Relaxed structures: Pnma SnS(100) on P-3m1 CaZn2P2(0001)

3 cells of SnS(100) on 4 of CaZn2P2(0001), with [010] along [11-20]; the film is strained by +4.5% and +1.1% in the plane and −2.0% along its normal. The learned potential PET-MAD placed the film on the substrate, for up to three pairs of terminations. DFT then relaxed up to 6 Å on each side of the interface, with the rest of the substrate held and the rest of the film rigid, and the same atoms of each slab alone.

The interface (16 Ca, 32 P, 24 S, 24 Sn and 32 Zn atoms), relaxed in r2SCAN+rVV10:
128
Lattice="4.0037 0 0 0 13.8693 0 0 0 60.48" pbc="T T F"
Zn 2 1.157 6.72
Zn 4.002 4.624 6.72
Zn 2 8.091 6.72
Zn 4.002 11.559 6.72
P 4.001 2.312 7.076
P 1.999 5.779 7.076
P 4.001 9.246 7.076
P 1.999 12.713 7.076
Ca 4.003 0 8.988
Ca 2.001 3.467 8.988
Ca 4.003 6.935 8.988
Ca 2.001 10.402 8.988
P 2.002 1.155 10.759
P 0 4.622 10.759
P 2.002 8.09 10.759
P 0 11.557 10.759
Zn 0 2.312 11.455
Zn 2.002 5.779 11.455
Zn 0 9.246 11.455
Zn 2.002 12.713 11.455
Zn 2.002 1.156 13.263
Zn 0 4.623 13.263
Zn 2.002 8.09 13.263
Zn 0 11.558 13.263
P 0 2.312 13.968
P 2.002 5.779 13.968
P 0 9.246 13.968
P 2.002 12.713 13.968
Ca 0 0 15.754
Ca 2.002 3.467 15.754
Ca 0 6.935 15.754
Ca 2.002 10.402 15.754
P 2.002 1.156 17.541
P 0 4.623 17.541
P 2.002 8.09 17.541
P 0 11.558 17.541
Zn 0 2.312 18.245
Zn 2.002 5.779 18.245
Zn 0 9.246 18.245
Zn 2.002 12.713 18.245
Zn 2.002 1.156 20.053
Zn 0 4.623 20.053
Zn 2.002 8.09 20.053
Zn 0 11.558 20.053
P 0 2.312 20.758
P 2.002 5.779 20.758
P 0 9.246 20.758
P 2.002 12.713 20.758
Ca 0 0 22.545
Ca 2.002 3.467 22.545
Ca 0 6.935 22.545
Ca 2.002 10.402 22.545
P 2.002 1.156 24.331
P 0 4.623 24.331
P 2.002 8.09 24.331
P 0 11.558 24.331
Zn 0 2.312 25.036
Zn 2.002 5.779 25.036
Zn 0 9.246 25.036
Zn 2.002 12.713 25.036
Zn 2.002 1.156 26.844
Zn 0 4.623 26.844
Zn 2.002 8.09 26.844
Zn 0 11.558 26.844
P 0 2.307 27.531
P 2.002 5.779 27.529
P 0 9.247 27.548
P 2.002 12.713 27.558
Ca 4.003 0.037 29.349
Ca 2.001 3.466 29.321
Ca 0 6.919 29.32
Ca 2.002 10.401 29.326
P 4.003 4.621 31.101
P 2.001 1.197 31.175
P 2.001 8.08 31.201
P 4.003 11.557 31.278
Zn 2.001 5.738 31.61
Zn 4.003 9.22 31.624
Zn 2.001 12.744 31.619
Zn 4.002 2.373 31.811
Sn 1.997 0.56 34.319
Sn 1.998 5.949 34.324
S 3.999 2.355 34.392
Sn 1.996 10.305 34.511
S 3.999 7.573 34.796
S 3.998 11.981 34.979
S 1.997 4.909 36.674
S 1.997 0.46 37.026
Sn 3.999 3.162 36.952
S 1.997 9.679 37.072
Sn 3.999 7.997 37.417
Sn 3.999 12.643 37.497
Sn 1.999 2.022 39.904
Sn 1.999 6.645 39.904
Sn 1.999 11.268 39.904
S 3.997 0.327 40.259
S 3.997 4.95 40.259
S 3.997 9.573 40.259
S 1.994 2.643 42.475
S 1.994 7.266 42.475
S 1.994 11.889 42.475
Sn 3.997 4.338 42.832
Sn 3.997 8.961 42.832
Sn 3.997 13.584 42.832
Sn 1.993 0.989 45.375
Sn 1.993 5.612 45.375
Sn 1.993 10.235 45.375
S 3.997 2.682 45.74
S 3.997 7.305 45.74
S 3.997 11.928 45.74
S 1.996 0.371 47.946
S 1.996 4.995 47.946
S 1.996 9.618 47.946
Sn 3.998 3.302 48.31
Sn 3.998 7.925 48.31
Sn 3.998 12.548 48.31
Sn 1.993 2.053 50.895
Sn 1.993 6.676 50.895
Sn 1.993 11.299 50.895
S 3.993 0.344 51.244
S 3.993 4.967 51.244
S 3.993 9.59 51.244
S 1.993 2.667 53.429
S 1.993 7.29 53.429
S 1.993 11.913 53.429
Sn 3.993 4.383 53.781
Sn 3.993 9.006 53.781
Sn 3.993 13.629 53.781

The strained slab of Pnma SnS(100) alone (24 S and 24 Sn atoms), relaxed in r2SCAN+rVV10:
48
Lattice="4.0037 0 0 0 13.8693 0 0 0 33.6" pbc="T T F"
Sn 1.994 1.009 7.133
Sn 1.994 5.633 7.133
Sn 1.995 10.257 7.134
S 3.995 2.72 7.479
S 3.996 7.343 7.481
S 3.996 11.967 7.48
S 1.994 0.42 9.66
S 1.994 5.044 9.661
S 1.994 9.666 9.661
Sn 3.996 3.329 10.019
Sn 3.997 7.952 10.02
Sn 3.997 12.575 10.02
Sn 1.998 2.072 12.6
Sn 1.998 6.695 12.6
Sn 1.998 11.318 12.6
S 3.996 0.377 12.956
S 3.996 5 12.956
S 3.996 9.623 12.956
S 1.993 2.693 15.171
S 1.993 7.316 15.171
S 1.993 11.939 15.171
Sn 3.996 4.388 15.528
Sn 3.996 9.011 15.528
Sn 3.996 13.634 15.528
Sn 1.992 1.039 18.072
Sn 1.992 5.662 18.072
Sn 1.992 10.285 18.072
S 3.997 2.732 18.436
S 3.997 7.355 18.436
S 3.997 11.978 18.436
S 1.996 0.421 20.642
S 1.996 5.045 20.642
S 1.996 9.668 20.642
Sn 3.997 3.352 21.006
Sn 3.997 7.975 21.006
Sn 3.997 12.598 21.006
Sn 1.992 2.103 23.591
Sn 1.992 6.726 23.591
Sn 1.992 11.349 23.591
S 3.992 0.394 23.94
S 3.992 5.017 23.94
S 3.992 9.64 23.94
S 1.992 2.717 26.125
S 1.992 7.34 26.125
S 1.992 11.963 26.125
Sn 3.993 4.433 26.477
Sn 3.993 9.056 26.477
Sn 3.993 13.679 26.477
